Relaxed structures from a DFT study of one Ni atom on free-standing monolayer 1T-ZrS2 with two S vacancies, one in each face and as close as they can be

They can include metastable forms and reference structures, such as a clean host or a free molecule. Learned potentials proposed many of the starting structures, and made any amorphous part.

A slab (NiS30Zr16), relaxed in r2SCAN+rVV10:
47
Lattice="14.7135 0 0 -7.3568 12.7423 0 0 0 17" pbc="T T F"
S 4.718 2.726 6.844
S 11.918 2.653 6.998
S -0.909 5.808 7.026
S 2.776 5.836 7.013
S 10.068 5.815 7.041
S 0.912 9.024 6.999
S 8.255 8.998 6.997
S -2.783 9.055 7.025
S -0.917 12.232 7.013
S 0.881 2.542 7.102
S 8.327 2.679 7.085
S 6.482 5.875 7.085
S -4.717 12.238 7.101
S 4.594 9.099 7.151
S 2.818 12.175 7.152
Zr 3.014 1.742 8.23
Zr 2.697 7.895 8.449
Zr -0.945 7.952 8.421
Zr 0.827 11.135 8.449
Zr 6.503 1.616 8.517
Zr 13.632 1.864 8.486
Zr 0.952 4.783 8.475
Zr 4.649 4.828 8.517
Zr -2.81 4.87 8.49
Zr -4.546 7.878 8.49
Zr 8.429 10.877 8.485
Zr -2.74 11.179 8.474
Zr 10.078 1.601 8.555
Zr 8.256 4.769 8.586
Zr 6.423 7.931 8.555
Zr 4.333 10.999 8.769
S 4.531 0.526 9.935
S 12.09 0.509 9.885
S 2.72 3.664 9.936
S 0.895 6.885 9.911
S -0.949 10.079 9.911
S 6.484 10.22 9.884
S 8.261 0.511 9.987
S -0.91 3.735 9.976
S 10.15 3.71 9.984
S -2.731 6.921 9.978
S 4.571 6.902 9.987
S 8.286 6.939 9.984
S -4.58 10.091 9.976
S 6.501 3.755 10.06
S 2.607 10.003 10.076
Ni 4.649 2.685 10.156

A slab (NiS30Zr16), relaxed in r2SCAN+rVV10:
47
Lattice="14.7135 0 0 -7.3568 12.7423 0 0 0 17" pbc="T T F"
S 4.721 2.728 6.937
S 0.886 2.581 7.026
S 11.861 2.658 7.025
S -0.941 5.816 7.009
S 2.78 5.84 7.021
S 10.075 5.82 7.047
S 8.23 8.946 7.025
S -2.792 9.023 7.009
S 0.917 9.027 6.999
S -4.681 12.223 7.026
S -0.911 12.234 7.021
S 8.303 2.665 7.117
S 6.457 5.862 7.117
S 4.607 9.084 7.143
S 2.812 12.194 7.143
Zr 2.978 1.722 8.216
Zr -1.015 1.819 8.429
Zr 0.926 4.807 8.435
Zr -0.938 7.956 8.42
Zr -6.291 10.957 8.429
Zr -2.733 11.144 8.435
Zr 6.532 1.597 8.542
Zr 11.908 4.845 8.499
Zr 4.648 4.862 8.542
Zr 2.704 7.922 8.47
Zr 10.148 7.894 8.499
Zr 0.854 11.126 8.471
Zr 10.14 1.594 8.594
Zr 8.279 4.783 8.601
Zr 6.448 7.988 8.595
Zr 4.38 11.026 8.701
Ni 6.549 12.278 9.54
S 4.511 0.566 9.838
S 2.743 3.627 9.838
S 0.884 6.872 9.904
S -0.966 10.075 9.905
S 8.242 0.489 9.996
S 12.006 0.563 9.989
S -0.893 3.713 9.952
S 6.428 3.713 9.99
S 10.143 3.738 10.004
S -2.726 6.923 9.964
S 4.543 6.897 9.997
S 8.307 6.919 10.004
S -4.59 10.116 9.952
S 6.488 10.119 9.989
S 2.647 10.025 10.063

A slab (NiS30Zr16), relaxed in r2SCAN+rVV10:
47
Lattice="14.7135 0 0 -7.3568 12.7423 0 0 0 17" pbc="T T F"
S 4.667 2.697 6.939
S 0.827 2.604 7.013
S 11.906 2.607 7.049
S -0.991 5.804 6.996
S 2.772 5.826 7.004
S 10.042 5.8 7.035
S -2.827 8.986 6.996
S 0.887 9.01 7.009
S 8.209 9.011 7.049
S -4.69 12.16 7.014
S -0.927 12.233 7.004
S 8.281 2.647 7.095
S 6.431 5.851 7.095
S 4.573 9.096 7.161
S 2.805 12.158 7.161
Ni 0.766 0.445 7.466
Zr 2.935 1.697 8.302
Zr 0.867 4.735 8.407
Zr -0.965 7.94 8.398
Zr -2.825 11.129 8.408
Zr 6.461 1.597 8.53
Zr 4.611 4.801 8.53
Zr 11.881 4.83 8.501
Zr 2.668 7.861 8.456
Zr 10.121 7.878 8.501
Zr 0.784 11.126 8.456
Zr 10.049 1.579 8.565
Zr 13.607 1.767 8.574
Zr 8.254 4.768 8.578
Zr 6.39 7.917 8.565
Zr 8.33 10.904 8.575
Zr 4.339 11.002 8.783
S 4.505 0.529 9.859
S 2.708 3.641 9.859
S 0.859 6.862 9.883
S -0.986 10.059 9.883
S 8.226 0.489 9.978
S 11.995 0.5 9.974
S 6.399 3.696 10
S 10.107 3.7 9.991
S -0.915 3.778 9.977
S -2.76 6.904 9.953
S 4.534 6.883 9.978
S 8.256 6.906 9.991
S -4.544 10.065 9.977
S 6.428 10.14 9.975
S 2.595 9.995 10.061

A slab (NiS30Zr16), relaxed in r2SCAN+rVV10:
47
Lattice="14.7135 0 0 -7.3568 12.7423 0 0 0 17" pbc="T T F"
S 4.747 2.747 6.933
S 11.911 2.631 7.026
S -0.946 5.801 6.982
S 2.793 5.809 7.02
S 10.064 5.816 7.045
S -2.785 9.029 6.967
S 0.911 9.043 6.971
S -4.669 12.217 7.046
S -0.897 12.274 7.001
S 0.856 2.507 7.074
S 8.292 2.681 7.105
S 6.458 5.88 7.125
S 8.26 9.107 7.094
S 2.802 12.215 7.141
S 4.564 9.095 7.151
Ni 6.386 10.203 7.635
Zr 2.992 1.704 8.192
Zr 0.93 4.801 8.413
Zr -0.926 7.944 8.379
Zr 2.727 7.952 8.432
Zr -2.681 11.137 8.42
Zr 13.64 1.795 8.488
Zr 11.899 4.857 8.484
Zr -4.563 7.948 8.461
Zr 0.828 11.113 8.461
Zr 6.505 1.592 8.556
Zr 10.058 1.596 8.559
Zr 4.629 4.816 8.567
Zr 8.281 4.782 8.605
Zr -6.169 11.053 8.648
Zr 6.437 7.84 8.683
Zr 4.293 11.114 8.826
S 4.51 0.546 9.849
S 2.735 3.613 9.834
S -0.907 3.712 9.933
S 0.873 6.85 9.87
S -2.723 6.913 9.924
S -0.947 10.036 9.892
S 6.483 10.263 9.878
S 8.263 0.491 10.002
S 12.036 0.57 9.98
S 6.432 3.704 10.006
S 10.147 3.732 9.989
S 4.515 6.879 10.023
S 8.342 6.904 10.036
S -4.442 10.045 10.014
S 2.548 9.967 10.067
